Relaxed structures: Pm-3m BaMoO3(100) on Fm-3m TiC(100)

5 cells of BaMoO3(100) on 8 of TiC(100), with [02-1] along [001]; the film is strained by −4.0% and −4.0% in the plane and +3.6% along its normal. The learned potential PET-MAD placed the film on the substrate, for up to three pairs of terminations. DFT then relaxed up to 6 Å on each side of the interface, with the rest of the substrate held and the rest of the film rigid, and the same atoms of each slab alone.

The interface (15 Ba, 48 C, 15 Mo, 45 O and 48 Ti atoms), relaxed in r2SCAN+rVV10:
171
Lattice="6.1178 6.1178 0 -6.1178 6.1178 0 0 0 38.4" pbc="T T F"
C -0.001 0 7.211
C -3.06 3.059 7.211
C -0.001 3.059 7.211
C 3.058 3.059 7.211
C -3.06 6.118 7.211
C -0.001 6.118 7.211
C 3.058 6.118 7.211
C -0.001 9.177 7.211
Ti -1.531 1.53 7.311
Ti 1.528 1.53 7.311
Ti -4.59 4.589 7.311
Ti -1.531 4.589 7.311
Ti 1.528 4.589 7.311
Ti 4.587 4.589 7.311
Ti -1.531 7.648 7.311
Ti 1.528 7.648 7.311
Ti -0.001 0.002 9.401
C 1.528 1.529 9.384
Ti -3.06 3.061 9.401
Ti -0.001 3.061 9.401
Ti 3.058 3.061 9.401
C -1.531 4.588 9.384
C 1.528 4.588 9.384
C 4.587 4.588 9.384
Ti -3.06 6.12 9.401
Ti -0.001 6.12 9.401
Ti 3.058 6.12 9.401
C -1.531 7.647 9.384
C 1.528 7.647 9.384
C 4.587 7.647 9.384
Ti -0.001 9.178 9.401
C 1.528 10.706 9.384
C 0 -0.001 11.537
Ti -1.53 1.532 11.545
Ti 1.528 1.532 11.545
C -3.059 3.058 11.537
C 0 3.058 11.537
C 3.059 3.058 11.537
Ti -4.589 4.591 11.545
Ti -1.53 4.591 11.545
Ti 1.528 4.591 11.545
Ti 4.587 4.591 11.545
C -3.059 6.117 11.537
C 0 6.117 11.537
C 3.058 6.117 11.537
Ti -1.53 7.65 11.545
Ti 1.528 7.649 11.545
C 0 9.176 11.537
Ti -0.001 0.001 13.7
C -1.525 1.527 13.691
C 1.534 1.541 13.727
Ti -3.06 3.06 13.672
Ti 0.016 3.065 13.698
Ti 3.058 3.06 13.71
C -4.595 4.594 13.691
C -1.526 4.595 13.692
C 1.539 4.584 13.727
Ti -3.065 6.136 13.698
Ti -0.001 6.118 13.7
Ti 3.064 6.101 13.698
C 1.525 7.643 13.691
C -1.54 7.653 13.727
Ti -0.018 9.172 13.697
C -1.536 10.697 13.726
Ti -1.511 1.512 15.8
C -3.06 3.06 15.775
Ti -1.512 4.609 15.801
Ti 1.51 7.628 15.8
Ti 1.508 10.726 15.801
C -0.001 0.002 15.871
Ti 1.495 1.546 15.883
C 0.013 3.071 15.868
Ti 1.545 4.622 15.883
C -3.071 6.133 15.868
C -0.001 6.118 15.871
C 3.07 6.104 15.866
Ti -1.546 7.614 15.882
C -0.015 9.166 15.865
Ti -1.496 10.691 15.882
C 3.058 3.06 15.99
Ti 3.055 9.178 17.742
C -1.556 1.567 17.939
Ti -0.119 3.098 17.937
C -1.567 4.566 17.942
Ti -3.098 6.005 17.937
Ti 3.098 6.234 17.935
C 1.564 7.673 17.938
Ti 0.111 9.138 17.935
C 1.551 10.672 17.94
Ti 3.062 3.063 18.032
Ti 0.005 6.118 18.058
Ti 6.116 6.116 18.058
C 1.428 1.612 18.236
C 1.611 4.69 18.232
C -1.609 7.546 18.236
C -1.428 10.629 18.231
Mo 0.725 1.803 20.203
Mo 1.823 5.4 20.205
O -6.109 6.113 20.212
O 0.014 6.114 20.212
Mo -1.797 6.822 20.206
Mo -0.696 10.419 20.209
O -1.172 2.505 20.574
O -2.493 4.923 20.582
O 2.525 7.301 20.572
O 1.206 9.723 20.58
O 1.254 3.607 20.713
O 3.626 4.869 20.715
O -3.604 7.349 20.715
O -1.226 8.613 20.717
Mo -3.042 3.052 20.761
Ba -0.54 4.296 22.545
Ba -4.288 5.555 22.545
Ba 4.316 6.665 22.542
Ba 0.57 7.927 22.543
Ba -3.046 9.17 22.615
O -3.044 3.051 22.702
O 0.604 1.798 22.82
O 1.819 5.521 22.819
O -1.791 6.703 22.819
O -0.578 10.424 22.818
Mo 0.612 1.828 24.788
O -1.206 2.438 24.806
Mo -3.045 3.052 24.789
O 1.232 3.666 24.819
O -2.43 4.891 24.806
O 3.687 4.893 24.819
Mo 1.849 5.513 24.787
O -6.104 6.111 24.834
O 0.014 6.111 24.834
Mo -1.821 6.71 24.787
O -3.659 7.329 24.82
O 2.459 7.332 24.806
O -1.204 8.556 24.819
O 1.235 9.784 24.805
Mo -0.585 10.393 24.787
O 0.627 1.83 26.897
O -3.044 3.054 26.897
Ba -0.599 4.275 26.914
Ba -4.27 5.498 26.914
O 1.85 5.501 26.897
O -1.82 6.724 26.897
Ba 4.295 6.722 26.914
Ba 0.625 7.945 26.914
Ba -3.046 9.169 26.914
O -0.597 10.395 26.897
Mo 0.628 1.828 29.009
O -1.208 2.44 29.024
Mo -3.043 3.052 29.009
O 1.241 3.662 29.026
O -2.429 4.886 29.026
O 3.687 4.887 29.024
Mo 1.852 5.499 29.009
O -6.1 6.11 29.026
O 0.016 6.11 29.024
Mo -1.819 6.723 29.009
O -3.655 7.334 29.024
O 2.465 7.333 29.026
O -1.206 8.557 29.026
O 1.239 9.781 29.024
Mo -0.596 10.393 29.009
O 0.629 1.827 31.099
O -3.042 3.051 31.099
Ba -0.595 4.277 31.076
Ba -4.266 5.5 31.076
O 1.852 5.498 31.099
O -1.818 6.721 31.099
Ba 4.299 6.724 31.076
Ba 0.629 7.947 31.076
Ba -3.042 9.171 31.076
O -0.595 10.392 31.099

The strained slab of Pm-3m BaMoO3(100) alone (15 Ba, 15 Mo and 45 O atoms), relaxed in r2SCAN+rVV10:
75
Lattice="6.1178 6.1178 0 -6.1178 6.1178 0 0 0 24" pbc="T T F"
O -1.207 2.434 6.745
O 1.241 3.658 6.745
O -2.431 4.882 6.745
O 3.687 4.881 6.745
O -6.101 6.105 6.745
O 0.016 6.105 6.745
O -3.654 7.328 6.745
O 2.464 7.329 6.745
O -1.207 8.552 6.745
O 1.24 9.776 6.745
Mo 0.628 1.822 6.827
Mo -3.043 3.046 6.827
Mo 1.851 5.493 6.827
Mo -1.819 6.716 6.827
Mo -0.596 10.387 6.827
O 0.628 1.822 8.824
O -3.042 3.046 8.825
Ba -0.596 4.27 8.788
Ba -4.266 5.493 8.788
O 1.852 5.493 8.824
O -1.819 6.716 8.824
Ba 4.299 6.717 8.788
Ba 0.628 7.94 8.788
Ba -3.043 9.164 8.788
O -0.595 10.387 8.824
Mo 0.628 1.823 10.946
O -1.208 2.434 10.93
Mo -3.043 3.046 10.946
O 1.24 3.658 10.93
O -2.431 4.882 10.93
O 3.687 4.882 10.93
Mo 1.851 5.493 10.946
O -6.102 6.105 10.93
O 0.016 6.105 10.93
Mo -1.819 6.717 10.946
O -3.655 7.329 10.93
O 2.463 7.329 10.93
O -1.208 8.553 10.93
O 1.24 9.776 10.93
Mo -0.596 10.388 10.946
O 0.628 1.824 13.014
O -3.042 3.048 13.014
Ba -0.597 4.269 13.03
Ba -4.268 5.492 13.03
O 1.852 5.495 13.014
O -1.819 6.718 13.014
Ba 4.297 6.716 13.03
Ba 0.626 7.939 13.03
Ba -3.045 9.163 13.03
O -0.595 10.389 13.014
Mo 0.63 1.822 15.125
O -1.206 2.433 15.14
Mo -3.041 3.046 15.125
O 1.243 3.656 15.142
O -2.428 4.88 15.142
O 3.688 4.881 15.14
Mo 1.853 5.493 15.125
O -6.099 6.104 15.142
O 0.018 6.104 15.14
Mo -1.818 6.716 15.125
O -3.653 7.328 15.14
O 2.466 7.327 15.142
O -1.204 8.551 15.142
O 1.241 9.775 15.14
Mo -0.594 10.387 15.125
O 0.63 1.821 17.215
O -3.04 3.045 17.215
Ba -0.593 4.271 17.192
Ba -4.264 5.494 17.192
O 1.854 5.492 17.215
O -1.817 6.715 17.215
Ba 4.301 6.718 17.192
Ba 0.63 7.942 17.192
Ba -3.04 9.165 17.192
O -0.593 10.386 17.215

The interface (15 Ba, 48 C, 15 Mo, 45 O and 48 Ti atoms), relaxed in r2SCAN+rVV10:
171
Lattice="6.1178 6.1178 0 -6.1178 6.1178 0 0 0 38.4" pbc="T T F"
C -0.001 0 6.98
C -3.06 3.059 6.98
C -0.001 3.059 6.98
C 3.058 3.059 6.98
C -3.06 6.118 6.98
C -0.001 6.118 6.98
C 3.058 6.118 6.98
C -0.001 9.177 6.98
Ti -1.531 1.53 7.081
Ti 1.528 1.53 7.081
Ti -4.59 4.589 7.081
Ti -1.531 4.589 7.081
Ti 1.528 4.589 7.081
Ti 4.587 4.589 7.081
Ti -1.531 7.648 7.081
Ti 1.528 7.648 7.081
Ti -0.001 0.002 9.17
C 1.528 1.529 9.154
Ti -3.06 3.061 9.17
Ti -0.001 3.061 9.17
Ti 3.058 3.061 9.17
C -1.531 4.588 9.154
C 1.528 4.588 9.154
C 4.587 4.588 9.154
Ti -3.06 6.12 9.17
Ti -0.001 6.12 9.17
Ti 3.058 6.12 9.17
C -1.531 7.647 9.154
C 1.528 7.647 9.154
C 4.587 7.647 9.154
Ti -0.001 9.178 9.17
C 1.528 10.706 9.154
C 0 -0.001 11.307
Ti -1.53 1.532 11.315
Ti 1.528 1.532 11.315
C -3.059 3.058 11.307
C 0 3.058 11.307
C 3.059 3.058 11.307
Ti -4.589 4.591 11.315
Ti -1.53 4.591 11.315
Ti 1.528 4.591 11.315
Ti 4.587 4.591 11.315
C -3.059 6.117 11.307
C 0 6.117 11.307
C 3.058 6.117 11.307
Ti -1.53 7.65 11.315
Ti 1.528 7.649 11.315
C 0 9.176 11.307
Ti -0.001 0 13.456
C -1.528 1.53 13.478
C 1.53 1.532 13.486
Ti -3.06 3.059 13.452
Ti 0.003 3.061 13.457
Ti 3.058 3.059 13.464
C -1.53 4.591 13.479
C 1.531 4.588 13.486
C 4.586 4.586 13.486
Ti -3.061 6.122 13.457
Ti -0.001 6.119 13.456
Ti 3.06 6.114 13.457
C -1.533 7.649 13.486
C 1.528 7.646 13.479
Ti -0.005 9.176 13.457
C 1.527 10.707 13.479
C 0 0 15.638
Ti -1.523 1.53 15.584
Ti 1.532 1.537 15.603
C 0.003 3.065 15.639
Ti -1.532 4.595 15.584
Ti 1.536 4.585 15.602
C -3.066 6.121 15.641
C -0.001 6.117 15.638
C 3.064 6.114 15.639
Ti 1.529 7.64 15.585
Ti -1.538 7.65 15.604
C -0.004 9.17 15.642
C 3.058 9.176 15.612
Ti -1.532 10.698 15.603
Ti 1.522 10.705 15.585
C 3.059 3.059 15.67
Ti 3.058 9.175 17.62
Ti 0 0 17.667
Ti -0.015 3.077 17.672
Ti 3.058 3.06 17.749
Ti -3.079 6.103 17.677
Ti -0.001 6.116 17.667
Ti 3.078 6.131 17.673
Ti 0.014 9.156 17.678
C -1.524 1.548 17.828
C -1.55 4.592 17.831
C 1.548 7.639 17.832
C 1.523 10.686 17.835
C 1.516 1.528 17.879
C 1.526 4.601 17.878
C -1.528 7.634 17.88
C -1.517 10.709 17.879
Ba -3.056 3.108 20.837
Ba 0.639 1.859 20.881
Ba 1.82 5.527 20.88
Ba -1.813 6.8 20.882
Ba -0.635 10.462 20.881
O 3.06 3.102 21.14
O -0.607 4.316 21.18
O -4.267 5.552 21.179
O 4.272 6.772 21.18
O 0.614 8.012 21.179
Mo 3.061 3.103 23.133
Mo -0.609 4.323 23.136
Mo -4.276 5.55 23.136
Mo 4.281 6.774 23.135
Mo 0.615 8.002 23.135
O 0.002 0.044 23.153
O -1.223 2.491 23.162
O 1.226 3.714 23.153
O -2.444 4.936 23.162
O 3.672 4.938 23.153
O 0.003 6.162 23.153
O -3.668 7.386 23.153
O 2.449 7.388 23.162
O -1.221 8.609 23.153
O 1.228 9.834 23.162
Ba 0.615 1.879 25.235
Ba -3.056 3.103 25.237
Ba 1.838 5.549 25.235
Ba -1.833 6.774 25.235
Ba -0.61 10.444 25.235
O 3.061 3.103 25.274
O -0.609 4.328 25.279
O -4.281 5.55 25.279
O 4.286 6.773 25.279
O 0.614 7.995 25.279
O 0.002 0.044 27.347
O -1.22 2.49 27.348
Mo 3.061 3.103 27.323
O 1.226 3.714 27.347
Mo -0.609 4.326 27.323
O -2.445 4.938 27.347
O 3.674 4.937 27.348
Mo -4.28 5.55 27.323
O 0.004 6.161 27.348
Mo 4.285 6.774 27.323
O -3.667 7.384 27.348
O 2.45 7.385 27.347
Mo 0.614 7.997 27.323
O -1.221 8.609 27.347
O 1.227 9.831 27.348
O 3.062 3.1 29.44
O -0.609 4.323 29.44
O -4.28 5.547 29.44
O 4.285 6.77 29.44
O 0.615 7.994 29.44
Ba 0.612 1.879 29.459
Ba -3.058 3.102 29.459
Ba 1.836 5.55 29.459
Ba -1.835 6.773 29.459
Ba -0.611 10.444 29.459
Mo 3.062 3.106 31.422
Mo -0.609 4.329 31.422
Mo -4.279 5.553 31.422
Mo 4.286 6.776 31.422
Mo 0.615 8 31.422
O 0.001 0.044 31.508
O -1.22 2.49 31.506
O 1.225 3.715 31.508
O -2.446 4.939 31.508
O 3.674 4.937 31.506
O 0.004 6.16 31.506
O -3.667 7.384 31.506
O 2.448 7.386 31.508
O -1.222 8.609 31.508
O 1.227 9.831 31.506

The strained slab of Pm-3m BaMoO3(100) alone (15 Ba, 15 Mo and 45 O atoms), relaxed in r2SCAN+rVV10:
75
Lattice="6.1178 6.1178 0 -6.1178 6.1178 0 0 0 24" pbc="T T F"
Ba 0.615 1.877 6.734
Ba -3.056 3.101 6.734
O 3.062 3.1 6.748
O -0.609 4.324 6.748
O -4.279 5.548 6.748
Ba 1.839 5.548 6.734
Ba -1.832 6.771 6.734
O 4.285 6.771 6.748
O 0.615 7.995 6.748
Ba -0.609 10.442 6.734
O 0.003 0.042 8.816
O -1.22 2.489 8.816
Mo 3.062 3.1 8.819
O 1.227 3.712 8.816
Mo -0.609 4.324 8.819
O -2.444 4.936 8.816
O 3.674 4.936 8.816
Mo -4.279 5.548 8.819
O 0.003 6.16 8.816
Mo 4.285 6.771 8.819
O -3.667 7.383 8.816
O 2.45 7.383 8.816
Mo 0.615 7.995 8.819
O -1.22 8.607 8.816
O 1.227 9.83 8.816
Ba 0.615 1.877 10.946
Ba -3.056 3.101 10.946
Ba 1.838 5.548 10.946
Ba -1.832 6.771 10.946
Ba -0.609 10.442 10.946
O 3.062 3.101 10.964
O -0.609 4.324 10.964
O -4.28 5.548 10.964
O 4.285 6.771 10.964
O 0.615 7.995 10.964
Mo 3.062 3.101 13.03
Mo -0.609 4.325 13.03
Mo -4.28 5.548 13.03
Mo 4.285 6.772 13.03
Mo 0.615 7.995 13.03
O 0.003 0.042 13.054
O -1.22 2.488 13.056
O 1.226 3.713 13.054
O -2.444 4.936 13.054
O 3.675 4.935 13.056
O 0.004 6.159 13.056
O -3.667 7.382 13.056
O 2.45 7.383 13.054
O -1.221 8.607 13.054
O 1.228 9.829 13.056
O 3.062 3.098 15.148
O -0.608 4.322 15.148
O -4.279 5.545 15.148
O 4.286 6.769 15.148
O 0.615 7.992 15.148
Ba 0.613 1.877 15.166
Ba -3.058 3.101 15.166
Ba 1.836 5.548 15.166
Ba -1.834 6.771 15.166
Ba -0.611 10.442 15.166
Mo 3.062 3.104 17.129
Mo -0.608 4.327 17.129
Mo -4.279 5.551 17.129
Mo 4.286 6.774 17.129
Mo 0.615 7.998 17.129
O 0.002 0.043 17.215
O -1.22 2.488 17.214
O 1.225 3.713 17.215
O -2.445 4.937 17.215
O 3.675 4.935 17.214
O 0.004 6.159 17.214
O -3.667 7.382 17.214
O 2.449 7.384 17.215
O -1.222 8.608 17.215
O 1.228 9.829 17.214
